Relaxed structures from a DFT study of an O vacancy near the interface of amorphous ZrO2 on amorphous SiO2

They can include metastable forms and reference structures, such as a clean host or a free molecule. Learned potentials proposed many of the starting structures, and made any amorphous part.

A reaction's end (HO149Si35Zr40, charge +1), relaxed in r2SCAN:
225
Lattice="11 0 0 0 11 0 0 0 24.5741" pbc="T T T"
O 7.03 3.709 0.089
Zr 8.046 7.371 0.099
Si 7.997 2.395 0.196
Zr 3.289 10.774 0.237
O 0.757 8.717 0.523
O 1.21 3.302 0.557
O 7.035 1.273 0.941
Zr 4.326 7.587 0.913
O 9.302 2.826 1.097
Zr 10.617 4.661 1.178
O 6.24 8.008 1.227
O 1.605 0.291 1.287
Zr 10.783 10.375 1.329
O 9.033 8.747 1.389
O 8.72 5.896 1.523
Zr 7.248 10.086 1.478
O 3.981 0.875 1.888
O 9.02 0.151 2.035
O 3.358 9.244 1.958
Zr 2.247 2.145 2.073
O 0.642 5.921 2.339
O 4.176 3.364 2.514
O 3.441 6.685 2.516
Zr 5.672 1.953 2.714
O 0.196 1.548 2.969
O 7.378 3.034 3.017
O 0.198 9.141 3.009
O 5.825 10.775 2.968
Zr 9.247 1.919 3.143
Zr 7.869 5.018 3.205
O 9.813 4.166 3.262
Zr 1.666 7.687 3.269
O 7.507 9.086 3.301
Zr 9.328 8.262 3.41
O 1.633 3.565 3.452
Zr 3.726 10.461 3.558
Zr 3.942 5.041 3.702
O 5.934 5.476 3.699
O 2.563 1.033 3.95
O 8.161 0.599 4.412
Zr 0.363 5.032 4.409
O 8.332 6.643 4.391
O 10.915 7.144 4.484
O 2.732 8.781 4.602
O 5.365 1.685 4.665
O 2.188 6 4.687
Zr 6.695 10.071 4.882
Zr 1.116 2.005 4.996
O 9.98 2.35 5.236
O 9.188 9.104 5.331
O 4.691 10.2 5.323
O 3.9 3.867 5.409
O 7.604 4.397 5.539
O 0.269 0.149 5.637
O 6.149 8.161 5.556
O 4.449 6.302 5.664
Zr 6.518 6.177 5.787
O 1.268 3.863 5.908
Zr 9.209 0.346 6.118
O 10.165 5.325 6.126
Zr 9.812 7.351 6.302
Zr 4.147 8.371 6.259
Zr 4.467 2.152 6.392
O 2.409 1.563 6.65
Zr 9.052 3.63 6.672
Zr 2.787 5.168 6.659
O 7.246 10.674 6.771
O 8.043 6.791 7.149
O 0.496 8.072 7.18
Zr 0.906 10.131 7.202
O 8.442 1.804 7.277
O 2.806 9.629 7.522
O 5.967 2.815 7.669
O 3.266 6.958 7.678
O 4.777 0.605 7.808
O 9.845 10.264 7.798
O 3.439 3.61 8.008
O 10.976 3.078 8.114
O 1.27 5.506 8.097
O 5.121 8.718 8.066
O 5.838 5.761 8.15
Zr 6.796 0.935 8.321
Zr 1.764 2.335 8.48
O 8.792 4.234 8.633
O 0.866 0.502 8.664
Zr 1.654 7.441 8.872
Zr 7.796 6.045 9.05
Zr 4.111 10.227 9.133
Zr 5.118 3.953 9.34
O 9.811 6.548 9.336
Zr 10.841 4.688 9.369
Zr 4.884 7.255 9.479
O 0.443 8.975 9.735
O 6.161 10.421 9.707
O 8.429 1.141 9.766
O 3.018 1.161 9.834
O 3.185 8.409 9.849
Zr 10.139 10.788 9.781
O 6.922 7.569 9.957
O 5.856 2.186 10.246
O 3.896 5.585 10.168
O 6.853 4.607 10.314
H 2.32 0.765 10.388
O 1.377 3.543 10.405
O 1.086 6.253 10.575
Zr 8.02 2.943 10.687
O 9.093 9.299 10.807
O 9.838 3.763 11.039
O 0.021 0.926 11.129
Zr 10.444 7.673 11.054
Zr 7.087 9.338 11.154
O 5.127 8.342 11.438
O 3.969 10.63 11.447
Zr 2.599 4.963 11.634
Zr 4.345 1.748 11.659
O 8.96 6.654 12.041
Zr 0.23 2.627 12.061
O 7.269 10.922 12.303
Si 4.217 9.315 12.377
O 2.459 2.073 12.514
O 8.022 2.393 12.569
O 0.418 7.805 12.729
Si 7.103 1.223 13.236
O 5.56 1.755 13.17
O 0.985 4.352 13.18
O 3.531 5.814 13.174
O 7.274 8.216 13.169
O 2.953 8.684 13.157
Si 8.406 7.053 13.486
O 5.228 9.748 13.602
O 0.361 1.823 13.896
Si 1.927 1.487 13.985
O 2.18 10.918 14.064
O 7.72 5.865 14.334
Si 0.095 7.624 14.294
Si 6.174 8.665 14.339
O 9.487 7.803 14.441
O 9.656 4.184 14.468
Si 2.35 9.391 14.506
Si 0.246 4.607 14.642
Si 4.345 6.017 14.556
O 5.361 7.303 14.577
O 7.546 0.888 14.745
O 5.102 4.6 14.803
O 0.471 6.185 14.896
O 0.962 8.766 15.03
O 2.806 2.239 15.085
Si 8.405 4.78 15.339
O 7.058 9.373 15.495
O 3.395 9.293 15.731
O 7.242 3.807 15.946
O 3.485 6.279 15.924
Si 7.693 10.834 15.945
O 0.7 3.88 16.009
Si 5.624 3.906 16.177
O 4.955 2.454 16.484
O 9.229 10.873 16.472
Si 3.398 2.022 16.577
O 9.119 5.498 16.593
O 3.077 0.519 17.041
O 0.304 1.439 17.053
O 6.835 0.297 17.224
Si 3.357 9.95 17.209
Si 0.892 2.954 17.318
O 5.085 4.833 17.415
Si 4.212 6.214 17.384
O 2.496 2.93 17.573
O 5.323 7.369 17.626
Si 10.015 0.653 17.668
O 4.766 9.865 17.911
O 2.36 9.097 18.15
Si 8.931 5.736 18.173
O 9.147 1.804 18.446
O 7.623 6.577 18.433
Si 6.171 10.405 18.378
O 3.099 6.505 18.526
O 0.154 3.479 18.668
O 10.205 6.553 18.708
O 7.019 9.069 18.733
Si 6.441 7.554 18.785
O 10.377 10.575 18.823
O 8.705 4.342 18.948
Si 2.594 7.899 19.227
Si 9.681 3.109 19.262
O 5.976 0.3 19.687
O 1.212 7.618 19.947
Si 10.674 7.233 20.086
O 5.896 7.159 20.263
Si 9.873 10.2 20.32
O 3.632 8.396 20.386
O 9.859 8.591 20.448
O 8.396 10.76 20.655
Si 6.998 0.523 20.898
O 9.663 2.885 20.881
O 7.195 2.107 21.029
O 10.485 6.157 21.294
Si 4.707 7.572 21.281
O 10.887 10.906 21.373
Si 8.354 2.871 21.844
O 3.934 6.287 21.892
O 7.802 4.341 22.221
O 6.283 10.981 22.237
O 5.375 8.5 22.457
Si 0.407 0.35 22.823
O 0.984 1.882 22.801
Si 10.674 6.592 22.844
O 1.049 7.508 22.8
O 5.185 4.223 22.877
O 2.577 4.123 22.955
Si 3.86 5.149 23.058
O 1.699 10.293 23.148
Si 6.106 9.735 23.215
O 8.547 2.073 23.263
O 9.433 7.486 23.31
Si 6.671 4.63 23.356
Si 1.962 2.822 23.708
Si 1.577 8.69 23.731
O 6.746 6.167 23.77
O 10.765 5.373 23.919
O 10.411 0.065 24.037
O 7.493 9.357 23.97
O 3.166 8.639 24.074
O 3.092 1.822 24.32
O 3.892 5.918 24.478
O 5.259 10.242 24.53

A reaction's end (HO149Si35Zr40, charge +1), relaxed in HSE06:
225
Lattice="11 0 0 0 11 0 0 0 24.5741" pbc="T T T"
O 7.037 3.697 0.103
Zr 8.036 7.38 0.116
Si 8.008 2.392 0.211
Zr 3.286 10.767 0.281
O 0.752 8.711 0.494
O 1.202 3.299 0.585
Zr 4.327 7.588 0.938
O 7.058 1.268 0.964
O 9.31 2.831 1.11
Zr 10.62 4.675 1.176
O 6.231 8.025 1.238
O 1.59 0.278 1.329
Zr 10.789 10.335 1.294
O 9.025 8.748 1.403
O 8.722 5.888 1.523
Zr 7.269 10.103 1.499
O 3.975 0.879 1.927
O 9.064 0.153 2.03
O 3.387 9.262 1.964
Zr 2.24 2.136 2.108
O 0.652 5.905 2.341
O 3.447 6.689 2.535
O 4.199 3.366 2.551
Zr 5.679 1.956 2.748
O 0.221 1.603 3.021
O 7.391 3.029 3.027
O 0.209 9.112 2.982
O 5.848 10.797 2.975
Zr 9.276 1.92 3.137
Zr 7.883 5.004 3.195
O 9.822 4.171 3.26
Zr 1.682 7.677 3.299
O 7.538 9.12 3.317
Zr 9.348 8.278 3.422
O 1.675 3.576 3.473
Zr 3.728 10.471 3.567
Zr 3.952 5.039 3.723
O 5.95 5.481 3.693
O 2.568 1.039 3.991
O 8.196 0.605 4.41
Zr 0.387 5.034 4.383
O 8.334 6.652 4.368
O 10.927 7.138 4.473
O 2.735 8.79 4.592
O 5.356 1.689 4.69
O 2.203 6.011 4.692
Zr 6.717 10.085 4.887
Zr 1.136 2.035 5.035
O 9.99 2.366 5.25
O 9.242 9.087 5.338
O 4.718 10.157 5.277
O 3.892 3.88 5.425
O 7.605 4.411 5.511
O 6.182 8.174 5.558
O 0.284 0.198 5.669
Zr 6.543 6.21 5.728
O 4.485 6.302 5.677
O 1.261 3.899 5.9
Zr 9.218 0.403 6.126
O 10.172 5.323 6.08
Zr 9.818 7.33 6.279
Zr 4.167 8.367 6.251
Zr 4.458 2.165 6.409
Zr 9.042 3.661 6.626
O 2.431 1.604 6.706
Zr 2.772 5.159 6.68
O 7.32 10.666 6.763
O 8.061 6.753 7.143
O 0.462 8.099 7.191
Zr 0.899 10.143 7.2
O 8.402 1.851 7.252
O 2.803 9.622 7.47
O 4.878 0.527 7.65
O 5.938 2.83 7.699
O 3.244 6.965 7.652
O 9.893 10.373 7.811
O 3.442 3.668 8.038
O 5.103 8.721 8.041
O 1.251 5.55 8.115
O 0.097 3.02 8.197
O 5.84 5.716 8.215
Zr 6.795 0.923 8.303
Zr 1.883 2.222 8.626
O 8.869 4.264 8.564
O 1.024 0.385 8.764
Zr 1.648 7.465 8.849
Zr 7.823 6.033 9.059
Zr 4.026 10.309 9.079
Zr 5.17 3.965 9.307
Zr 10.865 4.631 9.352
O 9.828 6.506 9.394
Zr 4.885 7.301 9.454
O 8.412 1.098 9.745
O 3.4 1.3 9.675
O 0.416 8.942 9.748
O 6.077 10.451 9.726
O 3.186 8.436 9.807
Zr 10.17 10.766 9.8
O 6.92 7.584 9.907
O 3.919 5.604 10.182
O 5.919 2.252 10.259
O 6.93 4.587 10.278
O 1.469 3.586 10.462
O 1.134 6.298 10.612
Zr 8.024 2.877 10.705
O 9.073 9.281 10.772
O 9.871 3.715 11.015
O 10.907 0.977 11.129
H 3.974 3.577 11.143
Zr 10.411 7.671 11.056
Zr 7.061 9.34 11.12
O 5.12 8.308 11.429
O 3.89 10.557 11.435
Zr 4.247 1.596 11.557
Zr 2.527 5.13 11.616
Zr 0.293 2.631 12.049
O 8.946 6.647 12.04
O 7.333 10.863 12.302
Si 4.191 9.264 12.367
O 2.455 1.985 12.51
O 7.935 2.38 12.572
O 0.392 7.789 12.731
O 5.494 1.58 13.053
O 7.258 8.199 13.144
Si 7.055 1.165 13.204
O 0.992 4.379 13.169
O 3.496 5.856 13.174
O 2.943 8.651 13.185
Si 8.392 7.049 13.48
O 5.215 9.721 13.569
O 0.366 1.847 13.883
Si 1.914 1.447 13.986
O 2.114 10.877 14.079
O 7.715 5.861 14.329
Si 0.07 7.614 14.294
Si 6.169 8.655 14.313
O 9.466 7.803 14.435
O 9.647 4.182 14.476
Si 2.333 9.365 14.527
Si 0.235 4.6 14.636
Si 4.329 6.026 14.553
O 5.358 7.296 14.569
O 7.479 0.88 14.73
O 5.069 4.599 14.784
O 0.441 6.176 14.895
O 0.95 8.729 15.046
O 2.796 2.187 15.088
Si 8.393 4.78 15.338
O 7.048 9.366 15.465
O 3.374 9.303 15.754
O 7.217 3.814 15.926
O 3.481 6.291 15.922
Si 7.659 10.831 15.926
O 0.7 3.875 15.998
Si 5.601 3.909 16.158
O 4.935 2.461 16.471
O 9.191 10.894 16.463
Si 3.385 2.009 16.581
O 9.09 5.495 16.601
O 0.279 1.443 17.037
O 3.082 0.517 17.08
O 6.789 0.271 17.202
Si 3.342 9.946 17.238
Si 0.877 2.949 17.308
O 5.072 4.832 17.396
Si 4.208 6.216 17.38
O 2.478 2.922 17.564
O 5.323 7.359 17.631
Si 9.992 0.66 17.656
O 4.742 9.847 17.957
Si 8.914 5.731 18.181
O 2.346 9.089 18.172
O 9.135 1.806 18.445
Si 6.159 10.392 18.38
O 3.101 6.502 18.522
O 7.607 6.564 18.457
O 0.142 3.471 18.659
O 10.181 6.552 18.722
O 7.011 9.061 18.731
Si 6.431 7.55 18.794
O 10.372 10.587 18.808
O 8.7 4.336 18.951
Si 2.588 7.882 19.237
Si 9.674 3.106 19.262
O 6.005 0.303 19.679
O 1.21 7.574 19.943
Si 10.666 7.23 20.092
O 5.885 7.169 20.272
Si 9.898 10.213 20.314
O 3.612 8.373 20.408
O 9.887 8.607 20.444
O 8.424 10.768 20.659
Si 7.017 0.512 20.897
O 9.657 2.882 20.881
O 7.199 2.094 21.052
O 10.463 6.175 21.313
Si 4.701 7.565 21.298
O 10.924 10.915 21.359
Si 8.358 2.863 21.857
O 3.945 6.273 21.912
O 7.804 4.33 22.234
O 6.3 10.949 22.22
O 5.369 8.492 22.474
Si 0.442 0.35 22.814
O 1.016 1.881 22.813
O 1.048 7.523 22.788
O 5.197 4.222 22.902
Si 10.672 6.609 22.858
O 2.599 4.115 23.004
Si 3.877 5.146 23.086
Si 6.096 9.733 23.224
O 1.73 10.296 23.152
O 8.558 2.076 23.279
O 9.431 7.487 23.346
Si 6.684 4.622 23.375
Si 1.97 2.818 23.748
Si 1.593 8.692 23.72
O 6.772 6.153 23.794
O 10.783 5.393 23.933
O 10.441 0.054 24.018
O 7.473 9.358 24
O 3.167 8.634 24.107
O 3.078 1.816 24.387
O 3.919 5.931 24.495
O 5.238 10.275 24.509

A reaction's end (HO149Si35Zr40, charge +1), relaxed in HSE06:
225
Lattice="11 0 0 0 11 0 0 0 24.5741" pbc="T T T"
O 7.033 3.697 0.129
Zr 8.037 7.372 0.124
Si 7.995 2.385 0.234
Zr 3.291 10.776 0.272
O 0.746 8.721 0.498
O 1.208 3.289 0.586
Zr 4.326 7.598 0.921
O 7.04 1.264 0.975
O 9.308 2.818 1.117
Zr 10.62 4.666 1.181
O 6.232 8.027 1.23
O 1.596 0.284 1.317
Zr 10.79 10.353 1.313
O 9.021 8.74 1.402
O 8.722 5.871 1.518
Zr 7.26 10.098 1.493
O 3.971 0.886 1.929
O 9.045 0.144 2.026
O 3.392 9.269 1.952
Zr 2.226 2.128 2.123
O 0.648 5.903 2.336
O 3.453 6.692 2.513
O 4.19 3.375 2.556
Zr 5.671 1.966 2.767
O 0.205 1.539 3.023
O 7.388 3.03 3.044
O 0.211 9.117 2.982
O 5.845 10.795 2.976
Zr 9.271 1.911 3.143
Zr 7.896 5.01 3.213
O 9.823 4.158 3.26
Zr 1.686 7.677 3.285
O 7.53 9.11 3.308
Zr 9.346 8.282 3.425
O 1.62 3.544 3.468
Zr 3.732 10.473 3.563
Zr 3.978 5.059 3.72
O 5.969 5.474 3.725
O 2.566 1.035 4.01
O 8.191 0.601 4.411
Zr 0.384 5.027 4.38
O 8.359 6.654 4.355
O 10.944 7.15 4.473
O 2.767 8.775 4.571
O 5.332 1.692 4.697
O 2.201 6.01 4.663
Zr 6.721 10.071 4.878
Zr 1.139 2.022 5.07
O 10 2.36 5.254
O 9.237 9.108 5.338
O 4.723 10.163 5.275
O 3.876 3.882 5.399
O 7.647 4.425 5.562
O 4.465 6.315 5.646
O 6.174 8.163 5.557
O 0.29 0.193 5.749
Zr 6.542 6.195 5.782
O 1.265 3.904 5.889
Zr 9.226 0.384 6.122
O 10.183 5.338 6.088
Zr 4.169 8.382 6.23
Zr 9.878 7.361 6.277
Zr 4.419 2.171 6.418
Zr 2.77 5.194 6.648
Zr 9.103 3.655 6.653
O 2.393 1.603 6.768
O 7.332 10.638 6.755
O 8.109 6.806 7.115
O 8.381 1.858 7.205
O 0.458 8.218 7.193
Zr 0.883 10.272 7.379
O 2.761 9.626 7.55
O 4.877 0.515 7.624
O 5.924 2.808 7.682
O 3.306 6.988 7.659
O 9.87 10.497 7.908
O 3.45 3.718 7.987
O 1.234 5.653 8.028
O 5.123 8.795 8.01
O 5.892 5.81 8.082
Zr 6.792 0.912 8.24
O 0.089 3.106 8.167
Zr 1.9 2.345 8.734
O 8.815 4.211 8.65
Zr 1.689 7.55 8.797
O 0.976 0.532 8.974
Zr 7.846 6.096 9.002
Zr 4.038 10.345 9.107
Zr 5.152 4.002 9.267
Zr 10.931 4.695 9.374
O 9.83 6.548 9.351
Zr 4.934 7.362 9.379
O 3.466 1.332 9.65
O 8.409 1.204 9.692
O 0.46 9.04 9.722
O 6.108 10.504 9.73
O 3.239 8.462 9.821
O 6.969 7.643 9.86
Zr 10.15 10.922 9.91
O 4.001 5.656 10.112
O 6.883 4.702 10.241
O 5.969 2.333 10.273
O 1.536 3.726 10.29
Zr 8.063 3.05 10.465
O 1.149 6.365 10.517
O 9.109 9.333 10.762
Zr 10.47 7.724 10.991
O 9.84 3.823 11.057
Zr 7.089 9.365 11.091
O 10.616 1.144 11.394
Zr 2.675 5.094 11.435
O 5.176 8.369 11.387
O 3.893 10.629 11.447
Zr 4.381 1.743 11.48
O 9.032 6.669 12.022
Si 4.229 9.313 12.325
O 7.413 10.903 12.262
O 8.169 2.372 12.523
O 2.471 1.95 12.643
Zr 10.276 2.556 12.668
H 2.072 2.842 12.679
O 0.425 7.864 12.69
O 5.642 1.726 13.007
O 3.466 5.769 13.148
O 7.309 8.184 13.122
Si 7.151 1.201 13.151
O 3.047 8.59 13.167
O 0.839 3.982 13.253
Si 8.457 7.05 13.454
O 5.274 9.743 13.531
O 2.191 10.77 14.047
Si 1.822 1.299 14.072
O 0.253 1.537 14.083
Si 0.121 7.578 14.232
O 7.807 5.819 14.286
Si 6.195 8.641 14.266
O 9.525 7.785 14.437
O 9.63 4.007 14.518
Si 4.329 6.006 14.491
O 5.377 7.275 14.496
Si 2.426 9.262 14.518
O 7.592 0.897 14.677
Si 0.245 4.5 14.693
O 0.442 6.079 14.73
O 5.087 4.592 14.752
O 1.065 8.591 15.053
O 2.658 2.119 15.157
Si 8.38 4.738 15.347
O 7.081 9.364 15.414
O 3.455 9.271 15.759
O 7.195 3.792 15.922
O 3.491 6.286 15.869
Si 7.676 10.831 15.885
O 0.668 3.888 16.109
Si 5.57 3.891 16.13
O 4.889 2.446 16.422
O 9.186 10.895 16.485
Si 3.353 1.973 16.607
O 9.129 5.432 16.587
O 6.744 0.263 17.12
O 3.086 0.474 17.1
O 0.278 1.428 17.096
Si 3.366 9.907 17.246
Si 4.203 6.208 17.335
Si 0.88 2.923 17.394
O 5.05 4.815 17.366
O 2.483 2.889 17.622
O 5.316 7.353 17.585
Si 9.982 0.644 17.693
O 4.742 9.827 18.009
O 2.345 9.047 18.146
Si 8.913 5.706 18.169
Si 6.18 10.385 18.339
O 7.587 6.532 18.367
O 9.125 1.792 18.479
O 3.097 6.474 18.48
O 0.147 3.443 18.74
O 10.159 6.544 18.723
Si 6.438 7.546 18.738
O 7.046 9.049 18.651
O 10.359 10.558 18.826
O 8.697 4.321 18.953
Si 2.588 7.845 19.218
Si 9.66 3.09 19.305
O 6.064 0.31 19.628
O 1.21 7.532 19.921
Si 10.667 7.205 20.098
O 5.907 7.185 20.226
Si 9.9 10.19 20.339
O 3.614 8.335 20.383
O 9.899 8.585 20.462
O 8.426 10.738 20.685
Si 7.022 0.495 20.892
O 9.637 2.878 20.918
O 7.192 2.076 21.063
O 10.47 6.15 21.316
Si 4.718 7.543 21.269
O 10.924 10.91 21.368
Si 8.334 2.851 21.887
O 3.978 6.237 21.87
O 6.267 10.919 22.185
O 7.784 4.319 22.253
O 5.372 8.464 22.455
Si 0.438 0.353 22.825
O 1.007 1.885 22.813
O 1.036 7.53 22.787
O 5.189 4.201 22.928
Si 10.672 6.599 22.862
O 2.592 4.114 22.993
Si 3.874 5.139 23.074
Si 6.093 9.712 23.209
O 1.725 10.3 23.153
O 8.532 2.059 23.3
O 9.419 7.466 23.336
Si 6.671 4.616 23.401
Si 1.972 2.815 23.745
Si 1.584 8.698 23.724
O 6.757 6.149 23.807
O 10.79 5.386 23.936
O 10.437 0.059 24.028
O 7.473 9.349 23.982
O 3.16 8.639 24.095
O 3.088 1.809 24.359
O 3.902 5.949 24.466
O 5.238 10.258 24.493
